Relaxed crystal structures

NaCdP (Pnma), relaxed in r2SCAN:
{"group": "Pnma", "cell": {"a": 7.385, "b": 4.345, "c": 7.816}, "sites": [["Na", "4c", 0.0178, 0.25, 0.6734], ["Cd", "4c", 0.1534, 0.25, 0.0762], ["P", "4c", 0.2812, 0.25, 0.3918]]}

NaSrP (F-43m), relaxed in r2SCAN:
{"group": "F-43m", "cell": {"a": 7.039}, "sites": [["Na", "4a", 0, 0, 0], ["Sr", "4b", 0.5, 0.5, 0.5], ["P", "4c", 0.25, 0.25, 0.25]]}

Na10TaGaP6 (Pc), relaxed in r2SCAN:
{"group": "Pc", "cell": {"a": 8.066, "b": 7.322, "c": 15.357, "beta": 120.78}, "sites": [["Na", "2a", 0.054, 0.7632, 0.243], ["Na", "2a", 0.9434, 0.7263, 0.7574], ["Na", "2a", 0.2495, 0.2871, 0.5765], ["Na", "2a", 0.7592, 0.2429, 0.4169], ["Na", "2a", 0.3335, 0.4068, 0.2553], ["Na", "2a", 0.6608, 0.0932, 0.7391], ["Na", "2a", 0.3413, 0.9024, 0.914], ["Na", "2a", 0.6535, 0.5869, 0.0784], ["Na", "2a", 0.4177, 0.7596, 0.5837], ["Na", "2a", 0.5713, 0.73, 0.4018], ["Ta", "2a", 0.0058, 0.8857, 0.573], ["Ga", "2a", 0.9844, 0.6123, 0.4095], ["P", "2a", 0.0171, 0.9577, 0.4239], ["P", "2a", 0.9779, 0.5585, 0.5676], ["P", "2a", 0.2699, 0.4984, 0.4168], ["P", "2a", 0.7311, 0.0104, 0.5733], ["P", "2a", 0.2999, 0.9801, 0.7188], ["P", "2a", 0.6813, 0.5228, 0.2678]]}

Na3GaP2 (Ibam), relaxed in r2SCAN:
{"group": "Ibam", "cell": {"a": 13.028, "b": 6.744, "c": 6.163}, "sites": [["Ga", "4a", 0, 0, 0.25], ["Na", "4b", 0.5, 0, 0.25], ["Na", "8j", 0.3117, 0.3117, 0], ["P", "8j", 0.101, 0.1991, 0]]}

Na10TaGaP6 (P21), relaxed in r2SCAN:
{"group": "P2_1", "cell": {"a": 8.066, "b": 7.338, "c": 15.347, "beta": 120.76}, "sites": [["Na", "2a", 0.0609, 0.7673, 0.9966], ["Na", "2a", 0.9484, 0.735, 0.512], ["Na", "2a", 0.2285, 0.273, 0.3193], ["Na", "2a", 0.7369, 0.2218, 0.1589], ["Na", "2a", 0.3296, 0.3979, 0.0071], ["Na", "2a", 0.6557, 0.0889, 0.4898], ["Na", "2a", 0.3489, 0.9102, 0.6711], ["Na", "2a", 0.662, 0.5927, 0.8353], ["Na", "2a", 0.4081, 0.758, 0.3304], ["Na", "2a", 0.5634, 0.7277, 0.1491], ["Ta", "2a", 0.0055, 0.8764, 0.3279], ["Ga", "2a", 0.9825, 0.6021, 0.1623], ["P", "2a", 0.0181, 0.9484, 0.1798], ["P", "2a", 0.9815, 0.5503, 0.3242], ["P", "2a", 0.2677, 0.4894, 0.1701], ["P", "2a", 0.7296, 0.0021, 0.3273], ["P", "2a", 0.3012, 0.9749, 0.4731], ["P", "2a", 0.6817, 0.5149, 0.0222]]}

Na10TaGaP6 (P21/c), relaxed in r2SCAN:
{"group": "P2_1/c", "cell": {"a": 16.135, "b": 7.336, "c": 15.338, "beta": 120.75}, "sites": [["Na", "4e", 0.2797, 0.0138, 0.2462], ["Na", "4e", 0.2238, 0.9768, 0.7606], ["Na", "4e", 0.3664, 0.5283, 0.5704], ["Na", "4e", 0.1201, 0.4789, 0.4098], ["Na", "4e", 0.4192, 0.6589, 0.2577], ["Na", "4e", 0.083, 0.3472, 0.741], ["Na", "4e", 0.4232, 0.1538, 0.9164], ["Na", "4e", 0.0796, 0.8379, 0.0808], ["Na", "4e", 0.4585, 0.0144, 0.5826], ["Na", "4e", 0.0355, 0.9843, 0.4007], ["Ta", "4e", 0.2538, 0.133, 0.575], ["Ga", "4e", 0.243, 0.8588, 0.4114], ["P", "4e", 0.2591, 0.205, 0.4257], ["P", "4e", 0.2401, 0.8064, 0.5698], ["P", "4e", 0.3864, 0.7446, 0.4199], ["P", "4e", 0.1171, 0.2577, 0.5764], ["P", "4e", 0.4013, 0.2292, 0.7203], ["P", "4e", 0.0917, 0.7709, 0.2699]]}

Na10TaGaP6 (Cm), relaxed in r2SCAN:
{"group": "Cm", "cell": {"a": 7.977, "b": 13.628, "c": 7.986, "beta": 105.86}, "sites": [["Ta", "2a", 0.8803, 0, 0.1191], ["Ga", "2a", 0.129, 0, 0.8539], ["P", "2a", 0.1965, 0, 0.1913], ["P", "2a", 0.7955, 0, 0.8028], ["P", "4b", 0.7717, 0.1432, 0.2323], ["P", "4b", 0.232, 0.1504, 0.7529], ["Na", "2a", 0.6119, 0, 0.3791], ["Na", "2a", 0.3809, 0, 0.6241], ["Na", "4b", 0.1343, 0.1716, 0.3783], ["Na", "4b", 0.3762, 0.1695, 0.109], ["Na", "4b", 0.8738, 0.1685, 0.6259], ["Na", "4b", 0.611, 0.1724, 0.8692]]}
